Relaxed structures from a DFT study of these cases:
- tetrakis(dimethylamido)hafnium adsorbed on a full inhibitor layer of (diethylamino)trimethylsilane (bound by SiMe3(NEt2) + H* → SiC3H9* + C4H11N; 2.5 per nm²) on amorphous HfO2 with 6.7 OH per nm²
- the reaction Hf(NMe2)4 → HfC8H24N4(H)* (in which the surface's O-H bond parts, with what it took from the surface in brackets; Hf(NMe2)4 = tetrakis(dimethylamido)hafnium) at a full inhibitor layer of (diethylamino)trimethylsilane (bound by SiMe3(NEt2) + H* → SiC3H9* + C4H11N; 2.5 per nm²) on amorphous HfO2 with 6.7 OH per nm²
- the reaction O-H* + Hf(NMe2)4 → O-Hf(NMe2)3* + HNMe2 (Hf(NMe2)4 = tetrakis(dimethylamido)hafnium) at a full inhibitor layer of (diethylamino)trimethylsilane (bound by SiMe3(NEt2) + H* → SiC3H9* + C4H11N; 2.5 per nm²) on amorphous HfO2 with 6.7 OH per nm²
- the reaction O-[C3H9Si]* + Hf(NMe2)4 → O-Hf(NMe2)3* + [C3H9Si]NMe2 (Hf(NMe2)4 = tetrakis(dimethylamido)hafnium) at a full inhibitor layer of (diethylamino)trimethylsilane (bound by SiMe3(NEt2) + H* → SiC3H9* + C4H11N; 2.5 per nm²) on amorphous HfO2 with 6.7 OH per nm²
- tetrakis(dimethylamido)hafnium adsorbed on a full inhibitor layer of (diethylamino)trimethylsilane (bound by SiMe3(NEt2) + H* → SiC3H9* + C4H11N; 2.5 per nm²), less one molecule per cell, on amorphous HfO2 with 6.7 OH per nm²
- the reaction O-H* + Hf(NMe2)4 → O-Hf(NMe2)3* + HNMe2 (Hf(NMe2)4 = tetrakis(dimethylamido)hafnium) at a full inhibitor layer of (diethylamino)trimethylsilane (bound by SiMe3(NEt2) + H* → SiC3H9* + C4H11N; 2.5 per nm²), less one molecule per cell, on amorphous HfO2 with 6.7 OH per nm²
- the reaction Hf(NMe2)4 → HfC8H24N4(H)* (in which the surface's O-H bond parts, with what it took from the surface in brackets; Hf(NMe2)4 = tetrakis(dimethylamido)hafnium) at a full inhibitor layer of (diethylamino)trimethylsilane (bound by SiMe3(NEt2) + H* → SiC3H9* + C4H11N; 2.5 per nm²), less one molecule per cell, on amorphous HfO2 with 6.7 OH per nm²
- the reaction O-[C3H9Si]* + Hf(NMe2)4 → O-Hf(NMe2)3* + [C3H9Si]NMe2 (Hf(NMe2)4 = tetrakis(dimethylamido)hafnium) at a full inhibitor layer of (diethylamino)trimethylsilane (bound by SiMe3(NEt2) + H* → SiC3H9* + C4H11N; 2.5 per nm²), less one molecule per cell, on amorphous HfO2 with 6.7 OH per nm²

They can include metastable forms and reference structures, such as a clean host or a free molecule. Learned potentials proposed many of the starting structures, and made any amorphous part.

A slab (C9H38Hf28O63Si3), relaxed in r2SCAN+rVV10 with the first 49 atoms held:
141
Lattice="11.0452 0 0 -0.3012 10.8186 0 0 0 30" pbc="T T F"
H 3.936 6.808 6
O 4.147 7.473 6.655
H 0.503 1.544 7.021
H 2.618 3.776 7.005
O 1.034 0.885 7.479
O 1.971 3.436 7.627
H 6.892 8.544 7.691
O 1.544 9.102 7.87
O 9.528 8.735 8.066
Hf 3.057 7.979 8.209
H 4.377 10.627 8.22
O 2.018 6.307 8.3
O 4.565 9.685 8.312
O 6.901 8.257 8.61
Hf -0.088 9.996 8.559
O 10.165 4.413 8.75
Hf 2.333 1.742 8.914
O 4.261 1.958 8.916
Hf 1.026 4.792 8.981
H 6.879 6.044 8.958
O 9.872 0.572 9.287
O 6.962 5.309 9.578
O 7.571 2.533 9.751
Hf 8.725 8.243 9.782
O 1.72 0.124 9.932
Hf 5.617 9.168 10.042
O 1.548 3.061 10.13
Hf 8.717 4.309 10.109
O 3.958 7.954 10.117
Hf 5.618 2.347 10.356
O 9.403 6.454 10.389
O 10.53 9.066 10.431
O 5.564 0.263 10.567
Hf 8.797 1.012 10.78
O 7.66 9.826 10.836
O 0.983 5.385 10.872
O 5.046 4.194 10.951
O 6.887 7.56 10.973
O 9.74 2.813 11.216
Hf 6.206 5.764 11.69
O 1.466 8.172 11.661
Hf 0.733 10.249 11.7
Hf -0.152 6.857 11.828
Hf 0.517 3.438 11.92
O 7.726 4.499 11.956
O 4.279 2.079 12.061
O 6.846 1.814 12.203
Hf 3.387 7.977 12.179
O 5.192 9.052 12.168
O 9.968 0.182 12.262
O 4.183 6.126 12.348
O 0.998 1.496 12.351
Hf 5.166 0.301 12.639
O 10.289 5.047 12.604
O 2.788 10.196 12.567
Hf 7.385 8.705 12.745
Hf 4.04 3.955 12.817
O 9.404 8.108 12.793
O 2.069 4.018 13.152
O 6.755 6.889 13.471
O 6.709 10.472 13.473
Hf 7.49 3.148 13.579
O 5.809 4.309 13.605
O 0.442 9.914 13.733
O 0.369 6.891 13.933
Hf 10.793 1.074 13.998
O -0.054 3.167 14.217
O 2.992 8.104 14.238
O 8.863 1.751 14.293
O 4.509 0.001 14.558
Hf 10.227 5.165 14.591
O 3.856 2.779 14.808
O 8.295 4.681 14.828
Hf 10.135 8.608 14.752
O 7.928 8.782 14.848
Hf 2.249 10.079 14.762
O 6.498 1.88 14.962
H 5.796 4.794 15.001
Hf 7.902 0.164 15.141
O 1.56 1.239 15.08
Hf 1.872 3.362 15.113
O 3.217 5.226 15.15
Hf 7.396 6.67 15.363
Hf 1.908 6.823 15.384
O 9.616 10.538 15.397
O 9.436 6.85 15.626
O 0.755 5.052 15.828
Hf 4.824 1.466 15.912
O 5.899 5.245 15.915
O 0.987 8.646 15.87
O 3.087 10.813 16.689
O 6.705 0.133 16.843
H 6.354 8.531 16.833
O 6.47 7.578 16.875
Hf 4.193 4.889 16.952
O 2.575 3.467 17.168
O 2.951 6.643 17.201
H 10.459 2.975 17.307
H 2.753 0.141 17.395
H 0.247 1.409 17.352
O 5.14 2.944 17.414
H 6.063 3.073 17.657
C 0.045 2.323 17.919
H 3.042 7.17 17.997
H 7.595 4.46 18.076
H 9.148 10.116 18.099
H 8.123 8.674 18.192
H 8.246 2.167 18.451
Si 1.603 3.175 18.495
H 8.025 6.107 18.513
Si 6.799 10.783 18.457
C 8.288 9.668 18.609
H 0.682 5.458 18.661
O 4.79 5.475 18.743
H 10.504 2.042 18.799
C 7.664 5.156 18.916
H 4.906 9.243 18.897
C 7.602 1.625 19.148
H 4.78 0.112 19.21
H 2.555 1.015 19.336
C 1.195 4.778 19.345
C 5.267 10.182 19.323
H 6.749 2.257 19.392
H 8.43 4.771 19.595
C 2.526 2.056 19.669
H 2.098 5.272 19.713
H 8.56 9.553 19.663
H 3.555 2.398 19.789
Si 6.033 5.465 19.804
H 6.514 7.874 19.991
H 8.171 1.496 20.073
H 0.54 4.595 20.201
H 5.435 10.032 20.391
H 2.054 2.061 20.655
H 5.444 3.187 20.69
C 6.203 7.097 20.688
C 5.681 4.166 21.109
H 5.265 7.409 21.154
H 6.96 7.026 21.474
H 4.819 4.477 21.706
H 6.527 4.041 21.79

A slab (C17H62Hf29N4O63Si3), relaxed in r2SCAN+rVV10 with the first 49 atoms held:
178
Lattice="11.0452 0 0 -0.3012 10.8186 0 0 0 32.5" pbc="T T F"
H 3.936 6.808 6
O 4.147 7.473 6.655
H 0.503 1.544 7.021
H 2.618 3.776 7.005
O 1.034 0.885 7.479
O 1.971 3.436 7.627
H 6.892 8.544 7.691
O 1.544 9.102 7.869
O 9.528 8.735 8.066
Hf 3.057 7.979 8.209
H 4.377 10.627 8.22
O 2.018 6.307 8.3
O 4.565 9.685 8.312
O 6.901 8.257 8.61
Hf -0.088 9.996 8.559
O 10.165 4.413 8.75
Hf 2.333 1.742 8.914
O 4.261 1.958 8.916
Hf 1.026 4.792 8.981
H 6.879 6.044 8.958
O 9.872 0.572 9.287
O 6.962 5.309 9.578
O 7.571 2.533 9.751
Hf 8.725 8.243 9.782
O 1.72 0.124 9.932
Hf 5.617 9.168 10.042
O 1.548 3.061 10.13
Hf 8.717 4.309 10.109
O 3.958 7.954 10.117
Hf 5.618 2.347 10.356
O 9.403 6.454 10.389
O 10.53 9.066 10.431
O 5.564 0.263 10.567
Hf 8.797 1.012 10.78
O 7.66 9.826 10.836
O 0.983 5.385 10.872
O 5.046 4.194 10.951
O 6.887 7.56 10.973
O 9.74 2.813 11.216
Hf 6.206 5.764 11.69
O 1.466 8.172 11.661
Hf 0.733 10.249 11.7
Hf -0.152 6.857 11.828
Hf 0.517 3.438 11.92
O 7.726 4.499 11.956
O 4.279 2.079 12.061
O 6.846 1.814 12.203
Hf 3.387 7.977 12.179
O 5.192 9.052 12.168
O 9.979 0.177 12.256
O 1.013 1.497 12.345
O 4.189 6.133 12.348
Hf 5.172 0.299 12.638
O 10.277 5.052 12.602
O 2.797 10.185 12.581
Hf 7.391 8.704 12.737
Hf 4.032 3.964 12.8
O 9.421 8.108 12.785
O 2.057 4.063 13.133
O 6.76 6.899 13.482
O 6.704 10.462 13.46
Hf 7.456 3.162 13.6
O 5.787 4.323 13.637
O 0.463 9.915 13.729
O 0.374 6.875 13.948
Hf 10.797 1.082 13.984
O -0.057 3.172 14.186
O 8.864 1.775 14.275
O 3.003 8.086 14.262
O 4.531 0.015 14.567
Hf 10.203 5.162 14.589
O 3.815 2.767 14.65
Hf 10.163 8.607 14.742
Hf 2.27 10.055 14.747
O 7.964 8.79 14.819
O 8.267 4.697 14.856
O 6.499 1.849 15.043
Hf 7.928 0.164 15.117
O 1.547 1.26 15.076
Hf 1.859 3.377 15.08
H 5.707 4.945 15.082
O 3.21 5.181 15.192
Hf 7.407 6.741 15.392
Hf 1.911 6.779 15.418
O 9.644 10.548 15.378
O 9.449 6.859 15.633
O 0.726 5.001 15.836
Hf 4.708 1.573 15.854
O 1.003 8.648 15.874
O 5.822 5.421 15.971
O 3.382 0.088 16.661
O 6.62 7.737 16.939
H 6.64 8.704 16.92
O 6.797 10.758 16.959
H 9.349 2.023 17.133
O 2.704 3.257 17.121
Hf 4.154 4.933 17.082
H 6.217 3.233 17.212
H 2.687 0.288 17.294
H 0.49 1.047 17.319
O 5.277 3.036 17.302
O 2.732 6.472 17.289
H 3.053 8.958 17.793
H 7.946 2.778 17.878
H 9.758 9.97 17.915
C 8.713 2.016 18.025
H 7.077 5.384 18.11
H 2.732 6.907 18.232
Si 7.928 0.337 18.328
C 0.935 1.179 18.306
H 8.758 4.835 18.342
H 8.38 6.556 18.342
H 4.618 8.372 18.321
H 0.184 4.377 18.355
Si 1.986 2.716 18.534
H 8.528 8.865 18.519
H 1.469 0.255 18.559
C 8.01 5.575 18.639
C 8.947 9.867 18.639
C 3.65 8.734 18.679
H 9.334 2.35 18.859
O 4.635 5.459 18.922
H 0.121 1.229 19.032
H 1.04 8.404 19.029
C 0.886 4.088 19.143
H 3.794 9.687 19.208
H 3.875 1.373 19.315
H 6.554 7.804 19.35
H 1.46 4.978 19.412
N 2.98 7.734 19.507
H 6.075 1.328 19.604
H 9.383 9.943 19.64
C 6.726 0.463 19.743
C 3.325 2.226 19.721
H 5.786 10.399 19.774
H 4.029 3.034 19.915
C 1.669 8.217 19.913
H 0.324 3.763 20.022
C 6.663 7.904 20.434
H 6.476 3.361 20.463
Si 7.792 5.449 20.469
H 1.156 7.481 20.535
H 1.73 9.153 20.486
H 7.643 8.343 20.65
H 7.217 0.563 20.714
H 2.882 1.903 20.668
H 8.19 3.061 20.715
H 10.216 5.505 20.671
Hf 4.159 6.421 20.661
H 5.912 8.594 20.83
C 7.363 3.719 20.99
N 6.498 6.582 21.09
C 9.413 5.972 21.247
H 9.577 7.052 21.186
H 3.901 9.616 21.16
N 3.232 4.991 21.773
H 1.329 5.877 21.863
H 5.019 3.913 22.023
H 7.206 3.61 22.064
H 1.34 4.129 22.136
C 3.868 9.261 22.19
C 1.897 5.062 22.315
H 9.53 5.667 22.288
N 3.863 7.819 22.265
H 3.571 2.991 22.394
C 4.02 3.99 22.456
C 6.712 6.757 22.554
H 2.972 9.702 22.66
H 4.734 9.706 22.718
H 7.745 7.041 22.77
H 6.044 7.532 22.916
H 6.483 5.828 23.08
H 1.906 5.231 23.403
H 4.135 4.225 23.529
C 3.724 7.454 23.66
H 3.805 6.376 23.804
H 2.753 7.779 24.068
H 4.492 7.929 24.299

A slab (C12H47Hf29N3O63Si2), relaxed in r2SCAN+rVV10 with the first 49 atoms held:
156
Lattice="11.0452 0 0 -0.3012 10.8186 0 0 0 32.5" pbc="T T F"
H 3.936 6.808 6
O 4.147 7.473 6.655
H 0.503 1.544 7.021
H 2.618 3.776 7.005
O 1.034 0.885 7.479
O 1.971 3.436 7.627
H 6.892 8.544 7.691
O 1.544 9.102 7.869
O 9.528 8.735 8.066
Hf 3.057 7.979 8.209
H 4.377 10.627 8.22
O 2.018 6.307 8.3
O 4.565 9.685 8.312
O 6.901 8.257 8.61
Hf -0.088 9.996 8.559
O 10.165 4.413 8.75
Hf 2.333 1.742 8.914
O 4.261 1.958 8.916
Hf 1.026 4.792 8.981
H 6.879 6.044 8.958
O 9.872 0.572 9.287
O 6.962 5.309 9.578
O 7.571 2.533 9.751
Hf 8.725 8.243 9.782
O 1.72 0.124 9.932
Hf 5.617 9.168 10.042
O 1.548 3.061 10.13
Hf 8.717 4.309 10.109
O 3.958 7.954 10.117
Hf 5.618 2.347 10.356
O 9.403 6.454 10.389
O 10.53 9.066 10.431
O 5.564 0.263 10.567
Hf 8.797 1.012 10.78
O 7.66 9.826 10.836
O 0.983 5.385 10.872
O 5.046 4.194 10.951
O 6.887 7.56 10.973
O 9.74 2.813 11.216
Hf 6.206 5.764 11.69
O 1.466 8.172 11.661
Hf 0.733 10.249 11.7
Hf -0.152 6.857 11.828
Hf 0.517 3.438 11.92
O 7.726 4.499 11.956
O 4.279 2.079 12.061
O 6.846 1.814 12.203
Hf 3.387 7.977 12.179
O 5.192 9.052 12.168
O 9.969 0.181 12.259
O 1 1.493 12.343
O 4.185 6.129 12.349
Hf 5.173 0.303 12.643
O 10.282 5.047 12.598
O 2.789 10.194 12.575
Hf 7.383 8.698 12.748
Hf 4.043 3.956 12.816
O 9.403 8.108 12.796
O 2.069 4.026 13.139
O 6.754 6.89 13.479
O 6.715 10.468 13.471
Hf 7.481 3.154 13.584
O 5.806 4.315 13.621
O 0.447 9.909 13.729
O 0.369 6.882 13.932
Hf 10.788 1.07 13.987
O -0.059 3.163 14.192
O 2.992 8.097 14.245
O 8.86 1.755 14.305
Hf 10.218 5.16 14.584
O 4.222 10.806 14.566
O 3.845 2.766 14.765
O 8.284 4.687 14.845
Hf 10.143 8.606 14.75
Hf 2.256 10.073 14.755
O 6.491 1.865 14.949
O 7.923 8.776 14.86
H 5.768 4.854 15.039
Hf 7.899 0.163 15.143
O 1.556 1.238 15.061
Hf 1.864 3.352 15.089
O 3.21 5.214 15.147
Hf 7.412 6.689 15.386
Hf 1.903 6.806 15.388
O 9.616 10.535 15.377
O 9.452 6.846 15.625
O 0.742 5.023 15.818
Hf 4.81 1.49 15.897
O 5.864 5.321 15.941
O 0.983 8.647 15.869
O 3.389 0.043 16.684
O 6.797 0.176 16.913
Hf 4.153 4.891 16.973
O 6.637 7.558 17.004
O 2.583 3.415 17.137
H 6.596 8.516 17.071
O 2.847 6.588 17.229
H 10.689 2.226 17.332
H 2.756 0.206 17.388
O 5.156 2.972 17.367
H 0.749 0.873 17.478
H 6.073 3.126 17.62
H 8.26 2.646 17.82
H 9.453 10.368 17.811
C 0.387 1.765 17.993
H 2.703 6.957 18.133
H 8.426 9.019 18.307
Si 7.463 0.33 18.434
H 2.174 9.153 18.404
Si 1.713 2.976 18.49
H 0.212 4.932 18.488
C 8.68 10.062 18.517
H 3.909 8.936 18.614
C 7.934 2.129 18.729
H 10.899 1.444 18.891
O 4.556 5.321 18.865
H 7.105 2.688 19.174
C 0.891 4.478 19.213
C 2.96 8.97 19.151
H 3.344 1.294 19.312
H 7.067 6.921 19.322
H 8.759 2.197 19.443
H 1.63 5.236 19.478
H 9.113 10.099 19.521
H 0.594 7.819 19.617
H 5.33 0.398 19.689
C 2.883 2.201 19.712
N 2.699 7.718 19.847
H 5.745 9.596 19.793
H 2.983 9.824 19.843
C 5.968 10.665 19.772
H 3.685 2.899 19.959
H 0.329 4.228 20.117
Hf 4.135 6.337 20.443
C 7.164 7.189 20.375
C 1.355 7.742 20.407
H 7.649 8.175 20.424
H 2.363 1.931 20.635
H 6.713 0.108 20.738
H 7.845 6.474 20.866
H 1.14 6.836 20.976
N 5.868 7.218 21.019
H 1.22 8.6 21.083
H 5.608 4.473 21.837
N 3.587 5.079 21.959
H 4.479 3.171 22.238
C 4.692 4.239 22.393
H 1.545 5.381 22.352
C 5.953 7.712 22.38
H 6.31 8.752 22.407
H 2.078 3.701 22.497
C 2.376 4.748 22.667
H 4.974 7.688 22.872
H 6.644 7.11 22.992
H 4.916 4.382 23.461
H 2.495 4.875 23.754

A slab (C14H54Hf29N4O63Si2), relaxed in r2SCAN+rVV10 with the first 49 atoms held:
166
Lattice="11.0452 0 0 -0.3012 10.8186 0 0 0 32.5" pbc="T T F"
H 3.936 6.808 6
O 4.147 7.473 6.655
H 0.503 1.544 7.021
H 2.618 3.776 7.005
O 1.034 0.885 7.479
O 1.971 3.436 7.627
H 6.892 8.544 7.691
O 1.544 9.102 7.869
O 9.528 8.735 8.066
Hf 3.057 7.979 8.209
H 4.377 10.627 8.22
O 2.018 6.307 8.3
O 4.565 9.685 8.312
O 6.901 8.257 8.61
Hf -0.088 9.996 8.559
O 10.165 4.413 8.75
Hf 2.333 1.742 8.914
O 4.261 1.958 8.916
Hf 1.026 4.792 8.981
H 6.879 6.044 8.958
O 9.872 0.572 9.287
O 6.962 5.309 9.578
O 7.571 2.533 9.751
Hf 8.725 8.243 9.782
O 1.72 0.124 9.932
Hf 5.617 9.168 10.042
O 1.548 3.061 10.13
Hf 8.717 4.309 10.109
O 3.958 7.954 10.117
Hf 5.618 2.347 10.356
O 9.403 6.454 10.389
O 10.53 9.066 10.431
O 5.564 0.263 10.567
Hf 8.797 1.012 10.78
O 7.66 9.826 10.836
O 0.983 5.385 10.872
O 5.046 4.194 10.951
O 6.887 7.56 10.973
O 9.74 2.813 11.216
Hf 6.206 5.764 11.69
O 1.466 8.172 11.661
Hf 0.733 10.249 11.7
Hf -0.152 6.857 11.828
Hf 0.517 3.438 11.92
O 7.726 4.499 11.956
O 4.279 2.079 12.061
O 6.846 1.814 12.203
Hf 3.387 7.977 12.179
O 5.192 9.052 12.168
O 9.969 0.176 12.257
O 0.999 1.493 12.348
O 4.181 6.123 12.35
Hf 5.158 0.299 12.63
O 10.288 5.045 12.599
O 2.787 10.187 12.552
Hf 7.382 8.704 12.743
Hf 4.044 3.954 12.825
O 9.406 8.106 12.791
O 2.074 3.998 13.154
O 6.75 6.896 13.473
O 6.703 10.471 13.48
Hf 7.488 3.151 13.59
O 5.81 4.314 13.617
O 0.447 9.911 13.732
O 0.378 6.885 13.924
Hf 10.786 1.074 13.989
O -0.056 3.163 14.21
O 3.006 8.108 14.24
O 8.86 1.75 14.271
O 4.472 0.06 14.531
Hf 10.231 5.159 14.584
Hf 10.139 8.613 14.743
O 8.288 4.705 14.83
O 7.942 8.777 14.84
Hf 2.251 10.083 14.758
O 3.875 2.79 14.862
O 6.543 1.901 15.041
H 5.788 4.878 14.977
Hf 7.895 0.159 15.14
O 1.556 1.234 15.081
Hf 1.875 3.337 15.114
O 3.226 5.224 15.129
Hf 7.424 6.704 15.373
Hf 1.911 6.817 15.371
O 9.616 10.543 15.379
O 9.459 6.85 15.613
O 0.761 5.044 15.816
O 5.878 5.33 15.898
O 1.005 8.637 15.866
Hf 4.856 1.429 15.958
O 6.508 0.006 16.701
O 3.101 10.776 16.693
Hf 4.178 4.844 16.91
O 6.639 7.686 16.942
H 6.062 9.918 17.021
O 2.549 3.442 17.173
O 2.919 6.582 17.201
H 0.075 1.562 17.297
H 10.419 3.194 17.416
H 10.364 9.064 17.404
H 2.815 0.035 17.45
O 5.132 2.949 17.453
H 6.04 7.216 17.535
H 6.032 3.081 17.773
H 8.605 9.087 17.756
C -0.039 2.437 17.946
H 2.959 7.066 18.03
H 10.306 6.613 18.145
C 9.609 9.218 18.187
Si 1.616 3.094 18.514
H 8.598 6.776 18.548
H 9.705 10.265 18.502
O 4.906 5.599 18.613
H 7.729 4.485 18.748
H 10.424 2.12 18.817
H 1.712 8.66 18.765
H 0.939 5.435 18.914
C 9.613 6.933 18.937
N 9.827 8.314 19.301
H 2.1 0.787 19.381
H 3.564 1.8 19.36
H 3.09 9.586 19.401
C 2.487 1.797 19.547
C 1.414 4.653 19.509
H 6.922 7.717 19.601
H 6.88 3.281 19.744
C 7.231 4.318 19.709
C 2.33 8.828 19.653
H 9.75 6.283 19.805
H 2.381 5.026 19.855
H 2.889 7.898 19.877
Si 5.802 5.512 19.979
H 8.488 1.135 20.188
H 0.794 4.466 20.39
C 6.423 7.216 20.434
H 7.992 4.418 20.487
H 7.876 10.24 20.508
H 2.337 2.004 20.61
H 5.588 7.849 20.752
N 1.512 9.232 20.77
C 8.59 0.338 20.943
Hf 10.526 9.14 20.998
H 10.511 2.193 21.215
H 4.335 3.879 21.151
N 9.971 0.147 21.343
H 7.139 7.169 21.26
C 4.758 4.86 21.386
H 3.93 5.536 21.618
H 2.956 10.453 21.729
H 7.953 0.615 21.796
C 10.534 1.345 21.919
H 0.635 6.587 21.87
C 2.315 9.579 21.924
H 0.531 1.185 22.206
H 2.971 8.75 22.232
H 5.357 4.754 22.295
H 10.276 5.74 22.542
N 10.142 7.857 22.534
C -0.135 6.635 22.648
H 9.983 1.664 22.817
H 1.679 9.822 22.784
H 8.566 8.889 23.452
H 0.373 6.559 23.622
H 8.44 7.124 23.554
C 9.145 7.97 23.573
H 9.598 7.986 24.576

A slab (C14H54Hf29N4O63Si2), relaxed in r2SCAN+rVV10 with the first 49 atoms held:
166
Lattice="11.0452 0 0 -0.3012 10.8186 0 0 0 32.5" pbc="T T F"
H 3.936 6.808 6
O 4.147 7.473 6.655
H 0.503 1.544 7.021
H 2.618 3.776 7.005
O 1.034 0.885 7.479
O 1.971 3.436 7.627
H 6.892 8.544 7.691
O 1.544 9.102 7.869
O 9.528 8.735 8.066
Hf 3.057 7.979 8.209
H 4.377 10.627 8.22
O 2.018 6.307 8.3
O 4.565 9.685 8.312
O 6.901 8.257 8.61
Hf -0.088 9.996 8.559
O 10.165 4.413 8.75
Hf 2.333 1.742 8.914
O 4.261 1.958 8.916
Hf 1.026 4.792 8.981
H 6.879 6.044 8.958
O 9.872 0.572 9.287
O 6.962 5.309 9.578
O 7.571 2.533 9.751
Hf 8.725 8.243 9.782
O 1.72 0.124 9.932
Hf 5.617 9.168 10.042
O 1.548 3.061 10.13
Hf 8.717 4.309 10.109
O 3.958 7.954 10.117
Hf 5.618 2.347 10.356
O 9.403 6.454 10.389
O 10.53 9.066 10.431
O 5.564 0.263 10.567
Hf 8.797 1.012 10.78
O 7.66 9.826 10.836
O 0.983 5.385 10.872
O 5.046 4.194 10.951
O 6.887 7.56 10.973
O 9.74 2.813 11.216
Hf 6.206 5.764 11.69
O 1.466 8.172 11.661
Hf 0.733 10.249 11.7
Hf -0.152 6.857 11.828
Hf 0.517 3.438 11.92
O 7.726 4.499 11.956
O 4.279 2.079 12.061
O 6.846 1.814 12.203
Hf 3.387 7.977 12.179
O 5.192 9.052 12.168
O 9.957 0.166 12.264
O 0.982 1.48 12.34
O 4.176 6.113 12.337
O 2.793 10.179 12.545
Hf 5.157 0.3 12.631
O 10.296 5.04 12.595
Hf 7.385 8.704 12.741
Hf 4.034 3.992 12.788
O 9.404 8.095 12.784
O 2.088 3.887 13.157
O 6.742 6.888 13.469
O 6.693 10.464 13.486
Hf 7.485 3.131 13.608
O 5.788 4.268 13.612
O 0.45 9.905 13.73
O 0.38 6.884 13.918
Hf 10.792 1.068 13.991
O -0.066 3.161 14.227
O 3.011 8.108 14.237
O 8.865 1.734 14.264
O 4.437 0.12 14.525
Hf 10.221 5.16 14.579
Hf 10.15 8.596 14.742
O 8.278 4.701 14.806
O 7.95 8.771 14.828
Hf 2.249 10.079 14.755
H 5.794 4.875 14.933
O 3.2 5.19 15.031
Hf 7.914 0.137 15.14
O 1.571 1.231 15.074
O 6.565 1.872 15.082
O 3.916 2.855 15.206
Hf 1.861 3.339 15.156
Hf 7.406 6.701 15.37
Hf 1.931 6.8 15.378
O 9.632 10.524 15.393
O 9.444 6.844 15.619
O 0.75 5.07 15.804
O 5.874 5.316 15.859
O 0.992 8.614 15.868
Hf 4.92 1.332 16.055
O 3.101 10.689 16.696
O 6.237 10.704 16.694
Hf 4.185 4.666 16.813
O 6.55 7.739 16.878
H 6.137 9.763 16.947
O 3.036 6.495 17.137
O 2.381 3.564 17.234
H 10.956 1.794 17.27
H 10.232 3.417 17.321
H 5.909 7.265 17.422
H 2.512 10.706 17.456
O 5.024 2.77 17.586
H -0.055 9.894 17.676
C 10.794 2.678 17.897
H 7.653 4.097 17.867
H 3.121 6.913 17.997
H 8.138 5.79 18.055
H 10.139 7.519 18.056
H 9.501 10.568 18.374
H 5.39 2.792 18.473
Si 1.358 3.396 18.529
O 4.947 5.374 18.542
C 7.796 4.901 18.595
H 0.622 5.753 18.647
C 10.491 10.151 18.621
H 10.156 2.369 18.73
H 8.636 8.222 18.662
H 3.55 9.318 18.897
C 9.652 7.919 18.958
H 2.08 8.326 18.967
H 0.32 0.15 19.086
H 2.479 1.293 19.269
H 8.612 4.61 19.264
C 1.051 5.039 19.352
N 10.393 9.019 19.522
Si 6.223 5.249 19.555
C 2.912 8.717 19.565
C 2.197 2.242 19.732
H 9.57 7.109 19.684
H 1.976 5.462 19.754
H 6.458 7.696 19.885
H 3.528 7.867 19.909
H 3.115 2.703 20.109
H 0.351 4.93 20.187
H 6.043 2.831 20.328
C 6.4 6.824 20.542
H 1.566 2 20.593
H 4.293 0.067 20.677
H 9.599 0.9 20.724
N 2.394 9.497 20.671
C 5.965 3.832 20.766
H 7.308 6.812 21.152
H 5.549 6.964 21.214
Hf 0.414 9.407 21.181
H 4.991 3.901 21.26
C 3.445 10.214 21.359
H 6.731 3.876 21.546
H 10.404 2.236 21.57
C 10.027 1.205 21.682
H 4.188 9.532 21.801
N 0.02 0.29 22.092
H 3.336 0.013 22.162
H 2.131 6.96 22.267
H 9.206 1.246 22.415
N 0.224 7.809 22.424
H 0.833 5.789 22.556
H 9.546 6.645 22.828
C 1.189 6.802 22.797
H 9.283 8.395 22.799
C 9.997 7.616 23.089
C 0.577 0.648 23.38
H 1.085 1.626 23.356
H 1.013 10.723 23.706
H 1.4 6.819 23.878
H 10.848 0.7 24.161
H 10.093 7.648 24.185
